Relaxed structures from a DFT study of Ga on Al's site in In3AlAs4 (P-43m)

They can include metastable forms and reference structures, such as a clean host or a free molecule. Learned potentials proposed many of the starting structures, and made any amorphous part.

A periodic cell (Al5As24GaIn18), relaxed in r2SCAN+rVV10:
48
Lattice="-5.9727 -5.9727 5.9727 -5.9727 5.9727 5.9727 -5.9727 0 -11.9455" pbc="T T T"
As -7.413 1.421 -7.414
In -8.969 -2.999 -5.984
Al -5.987 -0.013 -5.983
In -8.967 2.973 -5.976
As -10.526 -4.553 -4.551
As -7.414 -1.442 -4.55
As -10.527 1.418 -4.551
As -4.556 1.422 -4.555
In -11.956 -2.995 -2.996
In -8.968 -0.009 -2.996
In -3.002 -0.007 -3.001
In -11.95 2.977 -2.991
In -5.979 2.98 -2.994
As -10.524 -1.44 -1.439
As -4.55 -1.437 -1.437
As -13.384 1.42 -1.441
As -7.412 1.422 -1.441
As -10.523 4.534 -1.436
In -8.966 -2.996 -0.008
Al -11.957 -0.012 -0.01
Al -5.986 -0.01 -0.01
In -8.968 2.975 -0.007
As -13.385 -1.44 1.423
As -7.412 -1.44 1.425
As -10.528 1.421 1.421
As -4.555 1.421 1.42
As -7.413 4.532 1.424
In -5.979 -2.997 2.98
In -14.943 -0.01 2.976
In -8.969 -0.005 2.976
In -2.999 -0.003 2.976
In -11.953 2.979 2.98
In -5.979 2.98 2.98
As -7.415 -4.555 4.53
As -10.521 -1.438 4.535
As -4.552 -1.437 4.535
As -13.386 1.42 4.532
As -7.412 1.423 4.532
As -4.544 4.531 4.533
In -8.968 -3.001 5.966
Al -11.958 -0.012 5.963
Al -5.986 -0.01 5.964
In -8.969 2.975 5.964
Ga -5.985 5.957 5.964
As -7.415 -1.44 7.394
As -10.528 1.42 7.394
As -7.416 4.528 7.401
In -8.97 -0.004 8.949

A periodic cell (Al5As24GaIn18, charge +2), relaxed in r2SCAN+rVV10:
48
Lattice="-5.9727 -5.9727 5.9727 -5.9727 5.9727 5.9727 -5.9727 0 -11.9455" pbc="T T T"
As -7.434 1.408 -7.423
As -10.56 -1.478 -7.346
In -8.89 -3.043 -6.074
Al -5.992 -0.021 -5.983
Al -11.914 -0.001 -5.925
In -8.889 3.045 -5.908
As -10.382 -4.985 -5.004
As -7.411 -1.48 -4.574
As -10.453 1.437 -4.569
As -4.575 1.422 -4.584
In -8.898 0.009 -3.023
In -3.091 -0.015 -3.01
In -11.821 3.037 -3.031
In -12.031 -2.923 -2.906
In -14.883 0.073 -2.916
As -10.433 -1.447 -1.475
As -13.216 1.463 -1.488
As -4.587 -1.444 -1.427
As -7.396 1.442 -1.429
As -10.474 4.594 -1.44
As -16.373 -0.957 -0.941
In -8.943 -3.017 0
Al -11.876 -0.01 -0.023
Al -6.013 -0.008 0.002
Ga -0.548 0.003 0.003
In -8.961 2.99 -0.011
As -13.234 -1.453 1.449
As -7.4 -1.455 1.438
As -10.471 1.418 1.429
As -4.552 1.434 1.442
As -7.425 4.597 1.439
As -1.601 -1.518 1.55
In -14.868 -0.058 2.927
In -6.155 2.88 2.89
In -11.874 -3.017 3.024
In -5.957 -3.001 2.98
In -8.91 0.012 2.989
In -11.938 2.964 2.957
In -3.098 -0.004 3.055
As -7.588 -4.441 4.452
As -10.517 -1.379 4.534
As -13.389 1.434 4.501
As -7.407 1.445 4.643
Al -11.971 0.008 5.939
In -9.038 -2.928 5.993
In -9.07 2.958 5.998
As -7.424 -1.432 7.412
As -10.544 1.359 7.433

A periodic cell (Al5As24GaIn18, charge -2), relaxed in r2SCAN+rVV10:
48
Lattice="-5.9727 -5.9727 5.9727 -5.9727 5.9727 5.9727 -5.9727 0 -11.9455" pbc="T T T"
In -8.926 -0.005 -8.925
As -10.48 -1.415 -7.373
As -7.35 1.452 -7.398
Al -5.966 0.001 -5.978
In -8.912 2.971 -5.959
In -9.024 -3.043 -5.861
As -10.664 -4.665 -4.666
As -13.355 -1.415 -4.511
As -7.4 -1.431 -4.544
As -10.509 1.436 -4.528
As -4.548 1.431 -4.537
As -13.362 4.51 -4.44
In -11.837 -3.02 -3.037
In -5.967 -2.968 -2.975
In -14.911 -0.001 -2.963
In -8.941 0.011 -2.982
In -2.939 0.04 -2.958
In -11.933 2.971 -2.919
As -16.403 -1.442 -1.407
As -10.512 -1.408 -1.424
As -4.533 -1.429 -1.424
As -13.381 1.442 -1.375
As -7.389 1.46 -1.438
As -10.474 4.565 -1.414
In -8.97 -2.976 0.005
Al -11.958 -0.001 0.02
Al -5.96 0.01 -0.032
In -8.95 2.995 0.014
As -7.399 -1.391 1.398
As -10.507 1.429 1.444
As -4.507 1.395 1.406
As -7.381 4.534 1.43
As -13.384 -1.399 1.471
In -15.005 0.119 2.934
In -11.93 -2.953 2.98
In -5.962 -2.909 2.978
In -8.929 0.008 3.011
In -5.879 2.987 2.984
As -7.392 -4.414 4.527
As -13.392 1.45 4.538
As -10.527 -1.391 4.561
As -7.38 1.438 4.552
Ga -6.889 5.075 5.078
In -8.955 -2.938 5.978
Al -11.979 0.009 5.977
Al -5.974 -0.011 5.973
In -8.956 2.98 6.048
As -10.549 1.407 7.427

A periodic cell (Al11As48GaIn36), relaxed in r2SCAN+rVV10:
96
Lattice="5.9727 11.9455 5.9727 5.9727 5.9727 -11.9455 -5.9727 11.9455 -5.9727" pbc="T T T"
In 0.002 14.931 -14.931
As 1.429 16.489 -13.372
In 2.988 8.957 -11.944
Al 0.001 11.943 -11.944
In -2.985 14.93 -11.945
In 2.987 14.93 -11.945
Al 0.001 17.917 -11.945
In 2.987 20.903 -11.945
As 4.545 10.517 -10.517
As 1.428 13.373 -10.516
As -1.427 16.49 -10.518
As 4.545 16.489 -10.517
As 1.428 19.346 -10.517
As 4.545 22.462 -10.517
In 2.986 5.974 -8.958
In -0.001 8.958 -8.958
In 5.971 8.958 -8.958
In -2.986 11.947 -8.959
In 2.986 11.945 -8.958
In 0.001 14.932 -8.959
In 5.972 14.931 -8.959
In 2.987 17.918 -8.959
In 5.973 20.904 -8.959
In 2.987 23.891 -8.959
As 4.544 7.401 -7.4
As 1.428 10.517 -7.4
As 7.401 10.516 -7.399
As -1.427 13.374 -7.401
As 4.545 13.372 -7.4
As 1.429 16.489 -7.4
As 7.401 16.489 -7.4
As 4.545 19.346 -7.4
As 1.429 22.462 -7.4
As 7.401 22.461 -7.399
As 4.545 25.318 -7.401
Al 0.001 5.97 -5.972
In -2.986 8.957 -5.97
In 2.986 8.959 -5.972
Ga -5.971 11.941 -5.969
Al 0 11.944 -5.972
Al 5.974 11.944 -5.971
In -2.986 14.93 -5.974
In 2.987 14.931 -5.972
In 8.961 14.931 -5.974
Al 0.002 17.917 -5.971
Al 5.974 17.917 -5.972
In 2.987 20.904 -5.972
As 1.428 7.4 -4.544
As -1.427 10.517 -4.544
As 4.545 10.517 -4.544
As -4.544 13.375 -4.542
As 1.428 13.373 -4.544
As 7.402 13.374 -4.544
As -1.427 16.489 -4.545
As 4.545 16.49 -4.544
As 10.515 16.487 -4.54
As 1.428 19.346 -4.543
As 7.4 19.346 -4.543
As 4.545 22.462 -4.544
In 0.001 2.984 -2.985
In -2.985 5.971 -2.985
In 2.987 5.972 -2.986
In 0 8.958 -2.986
In 5.973 8.959 -2.986
In -2.987 11.944 -2.987
In 2.987 11.946 -2.986
In 0 14.931 -2.985
In 5.973 14.932 -2.986
In 2.987 17.918 -2.986
In -0.002 20.905 -2.985
As 1.429 4.543 -1.428
As -1.427 7.399 -1.427
As 4.546 7.4 -1.427
As 1.428 10.516 -1.428
As -1.428 13.372 -1.428
As 4.546 13.373 -1.428
As 1.429 16.489 -1.427
As 7.401 16.489 -1.427
As -1.428 19.344 -1.428
As 4.545 19.345 -1.427
As 1.432 22.46 -1.429
Al 0.001 5.97 0.001
In 2.986 8.957 0
Al 0.001 11.943 0.001
Al 5.973 11.944 0.001
In 2.987 14.93 0.001
Al 0.001 17.916 0.001
As 1.428 7.399 1.429
As 4.545 10.516 1.428
As 1.428 13.372 1.43
As 7.401 13.373 1.428
As 4.546 16.488 1.429
As 1.429 19.344 1.43
In 2.987 5.971 2.986
In 2.988 11.943 2.987
As 4.545 13.373 4.545

A periodic cell (Al5As24GaIn18), relaxed in HSE06:
48
Lattice="-5.9727 -5.9727 5.9727 -5.9727 5.9727 5.9727 -5.9727 0 -11.9455" pbc="T T T"
As -7.413 1.421 -7.414
In -8.969 -2.999 -5.984
Al -5.987 -0.013 -5.983
In -8.967 2.973 -5.976
As -10.526 -4.553 -4.551
As -7.414 -1.442 -4.55
As -10.527 1.418 -4.551
As -4.556 1.422 -4.555
In -11.956 -2.995 -2.996
In -8.968 -0.009 -2.996
In -3.002 -0.007 -3.001
In -11.95 2.977 -2.991
In -5.979 2.98 -2.994
As -10.524 -1.44 -1.439
As -4.55 -1.437 -1.437
As -13.384 1.42 -1.441
As -7.412 1.422 -1.441
As -10.523 4.534 -1.436
In -8.966 -2.996 -0.008
Al -11.957 -0.012 -0.01
Al -5.986 -0.01 -0.01
In -8.968 2.975 -0.007
As -13.385 -1.44 1.423
As -7.412 -1.44 1.425
As -10.528 1.421 1.421
As -4.555 1.421 1.42
As -7.413 4.532 1.424
In -5.979 -2.997 2.98
In -14.943 -0.01 2.976
In -8.969 -0.005 2.976
In -2.999 -0.003 2.976
In -11.953 2.979 2.98
In -5.979 2.98 2.98
As -7.415 -4.555 4.53
As -10.521 -1.438 4.535
As -4.552 -1.437 4.535
As -13.386 1.42 4.532
As -7.412 1.423 4.532
As -4.544 4.531 4.533
In -8.968 -3.001 5.966
Al -11.958 -0.012 5.963
Al -5.986 -0.01 5.964
In -8.969 2.975 5.964
Ga -5.985 5.957 5.964
As -7.415 -1.44 7.394
As -10.528 1.42 7.394
As -7.416 4.528 7.401
In -8.97 -0.004 8.949

A periodic cell (Al5As24GaIn18, charge +2), relaxed in HSE06:
48
Lattice="-5.9727 -5.9727 5.9727 -5.9727 5.9727 5.9727 -5.9727 0 -11.9455" pbc="T T T"
As -10.56 -1.475 -7.354
As -7.448 1.406 -7.407
In -8.881 -3.028 -6.081
Al -5.969 -0.013 -5.982
Al -11.917 0.009 -5.94
In -8.881 3.037 -5.875
As -10.287 -5.035 -5.036
As -7.41 -1.467 -4.581
As -10.47 1.447 -4.565
As -4.549 1.413 -4.567
In -8.914 0.002 -3.036
In -3.077 -0.028 -2.99
In -5.908 2.931 -2.95
In -11.848 3.04 -3.038
In -14.886 0.116 -2.934
In -12.141 -2.797 -2.787
As -13.215 1.475 -1.489
As -10.484 4.587 -1.46
As -4.588 -1.456 -1.436
As -10.42 -1.428 -1.44
As -7.407 1.426 -1.437
As -16.281 -0.893 -0.884
In -8.935 -3.029 0.008
Al -11.868 0.013 -0.008
Al -6.012 -0.025 -0.015
Ga -0.478 0.025 0.018
In -8.97 2.993 -0.041
As -7.415 -1.445 1.44
As -10.47 1.444 1.432
As -4.536 1.4 1.421
As -7.438 4.589 1.426
As -13.209 -1.463 1.456
As -1.578 -1.492 1.515
In -6.264 2.748 2.766
In -14.832 -0.087 2.948
In -5.986 -2.988 2.987
In -8.967 -0.022 2.989
In -11.948 2.97 2.951
In -3.086 -0.027 3.05
As -7.564 -4.463 4.476
As -10.536 -1.41 4.55
As -13.38 1.434 4.505
As -7.442 1.421 4.622
In -9.03 -2.94 5.987
Al -11.961 0.014 5.952
In -9.061 2.97 5.991
As -7.446 -1.409 7.405
As -10.55 1.398 7.437

A periodic cell (Al5As24GaIn18, charge -2), relaxed in HSE06:
48
Lattice="-5.9727 -5.9727 5.9727 -5.9727 5.9727 5.9727 -5.9727 0 -11.9455" pbc="T T T"
In -8.94 -0.009 -8.922
As -10.48 -1.433 -7.362
As -7.348 1.452 -7.417
Al -5.956 0.011 -5.988
In -8.908 2.965 -5.964
In -9.024 -3.046 -5.839
As -10.672 -4.673 -4.679
As -7.391 -1.416 -4.551
As -13.34 -1.432 -4.508
As -10.512 1.438 -4.53
As -4.54 1.435 -4.539
As -13.373 4.505 -4.429
In -11.813 -3.027 -3.038
In -5.978 -2.967 -2.975
In -14.903 -0.008 -2.969
In -8.947 0.007 -2.986
In -2.937 0.037 -2.957
In -11.942 2.965 -2.919
As -16.391 -1.451 -1.416
As -10.517 -1.398 -1.414
As -4.529 -1.434 -1.43
As -13.394 1.441 -1.368
As -7.395 1.46 -1.441
As -10.473 4.569 -1.435
In -8.969 -2.976 -0.002
Al -11.96 0.008 0.033
Al -5.958 0.009 -0.037
In -8.956 2.998 0.008
As -7.403 -1.391 1.393
As -4.506 1.399 1.401
As -7.385 4.526 1.435
As -13.399 -1.394 1.475
As -10.503 1.436 1.457
In -15.007 0.143 2.93
In -11.934 -2.956 2.975
In -5.967 -2.907 2.977
In -8.931 0 3.014
In -5.88 2.985 2.986
As -7.401 -4.406 4.522
As -13.383 1.442 4.547
As -10.536 -1.394 4.56
As -7.382 1.442 4.551
Ga -6.872 5.089 5.094
In -8.955 -2.933 5.977
Al -11.973 0.009 5.993
Al -5.975 -0.015 5.972
In -8.954 2.984 6.045
As -10.541 1.413 7.439

A periodic cell (Al5As24GaIn18), relaxed in DD-RSH-CAM:
48
Lattice="-5.9727 -5.9727 5.9727 -5.9727 5.9727 5.9727 -5.9727 0 -11.9455" pbc="T T T"
As -7.413 1.421 -7.414
In -8.969 -2.999 -5.984
Al -5.987 -0.013 -5.983
In -8.967 2.973 -5.976
As -10.526 -4.553 -4.551
As -7.414 -1.442 -4.55
As -10.527 1.418 -4.551
As -4.556 1.422 -4.555
In -11.956 -2.995 -2.996
In -8.968 -0.009 -2.996
In -3.002 -0.007 -3.001
In -11.95 2.977 -2.991
In -5.979 2.98 -2.994
As -10.524 -1.44 -1.439
As -4.55 -1.437 -1.437
As -13.384 1.42 -1.441
As -7.412 1.422 -1.441
As -10.523 4.534 -1.436
In -8.966 -2.996 -0.008
Al -11.957 -0.012 -0.01
Al -5.986 -0.01 -0.01
In -8.968 2.975 -0.007
As -13.385 -1.44 1.423
As -7.412 -1.44 1.425
As -10.528 1.421 1.421
As -4.555 1.421 1.42
As -7.413 4.532 1.424
In -5.979 -2.997 2.98
In -14.943 -0.01 2.976
In -8.969 -0.005 2.976
In -2.999 -0.003 2.976
In -11.953 2.979 2.98
In -5.979 2.98 2.98
As -7.415 -4.555 4.53
As -10.521 -1.438 4.535
As -4.552 -1.437 4.535
As -13.386 1.42 4.532
As -7.412 1.423 4.532
As -4.544 4.531 4.533
In -8.968 -3.001 5.966
Al -11.958 -0.012 5.963
Al -5.986 -0.01 5.964
In -8.969 2.975 5.964
Ga -5.985 5.957 5.964
As -7.415 -1.44 7.394
As -10.528 1.42 7.394
As -7.416 4.528 7.401
In -8.97 -0.004 8.949

A periodic cell (Al5As24GaIn18, charge +2), relaxed in DD-RSH-CAM:
48
Lattice="-5.9727 -5.9727 5.9727 -5.9727 5.9727 5.9727 -5.9727 0 -11.9455" pbc="T T T"
As -7.434 1.405 -7.421
As -10.567 -1.473 -7.346
In -8.888 -3.032 -6.079
Al -5.987 -0.021 -5.986
Al -11.918 0.003 -5.927
In -8.883 3.038 -5.899
As -10.359 -4.989 -5.001
As -7.406 -1.475 -4.576
As -10.458 1.437 -4.568
As -4.575 1.421 -4.585
In -8.9 0.005 -3.022
In -3.095 -0.017 -3.01
In -11.834 3.029 -3.03
In -12.045 -2.911 -2.892
In -14.879 0.079 -2.932
As -10.432 -1.448 -1.468
As -13.222 1.457 -1.482
As -4.586 -1.444 -1.424
As -7.393 1.438 -1.431
As -10.483 4.585 -1.442
As -16.351 -0.945 -0.933
In -8.94 -3.019 0.004
Al -11.871 -0.007 -0.021
Al -6.01 -0.007 0
Ga -0.534 0.011 0.01
In -8.957 2.99 -0.017
As -13.229 -1.45 1.445
As -7.4 -1.446 1.435
As -10.471 1.425 1.424
As -4.55 1.429 1.443
As -7.426 4.6 1.437
As -1.596 -1.513 1.541
In -14.858 -0.072 2.939
In -6.174 2.865 2.873
In -11.878 -3.018 3.02
In -5.969 -2.997 2.981
In -8.924 0.004 2.987
In -11.936 2.967 2.956
In -3.096 -0.012 3.057
As -7.586 -4.448 4.458
As -10.526 -1.38 4.541
As -13.384 1.435 4.503
As -7.411 1.439 4.637
Al -11.972 0.012 5.944
In -9.041 -2.928 5.99
In -9.069 2.955 5.997
As -7.422 -1.434 7.405
As -10.551 1.369 7.434

A periodic cell (Al5As24GaIn18, charge -2), relaxed in DD-RSH-CAM:
48
Lattice="-5.9727 -5.9727 5.9727 -5.9727 5.9727 5.9727 -5.9727 0 -11.9455" pbc="T T T"
As -7.392 -1.461 -10.398
In -8.94 -0.005 -8.921
As -10.477 -1.432 -7.358
As -7.343 1.453 -7.417
Al -5.957 0.012 -5.99
In -8.906 2.963 -5.959
In -9.031 -3.053 -5.831
As -10.697 -4.696 -4.703
As -7.39 -1.414 -4.557
As -13.335 -1.431 -4.506
As -10.516 1.432 -4.534
As -4.542 1.43 -4.541
In -11.805 -3.034 -3.045
In -5.979 -2.967 -2.975
In -14.902 -0.004 -2.969
In -8.946 0.007 -2.986
In -2.935 0.037 -2.956
In -11.936 2.963 -2.917
As -16.388 -1.444 -1.407
As -10.523 -1.396 -1.413
As -4.531 -1.431 -1.428
As -13.394 1.442 -1.362
As -7.393 1.459 -1.44
As -10.474 4.576 -1.435
In -8.97 -2.977 -0.004
Al -11.961 0.009 0.033
Al -5.959 0.008 -0.039
In -8.959 2.998 0.008
As -7.401 -1.39 1.389
As -4.511 1.396 1.398
As -7.382 4.527 1.432
As -13.399 -1.386 1.475
As -10.505 1.432 1.456
In -15.016 0.151 2.922
In -11.934 -2.955 2.973
In -5.962 -2.904 2.976
In -8.93 -0.003 3.016
In -5.878 2.988 2.989
As -7.394 -4.404 4.528
As -13.383 1.437 4.547
As -10.539 -1.393 4.563
As -7.378 1.44 4.554
Ga -6.865 5.095 5.101
In -8.956 -2.931 5.982
Al -11.975 0.008 5.992
Al -5.976 -0.019 5.971
In -8.952 2.986 6.047
As -10.543 1.41 7.435
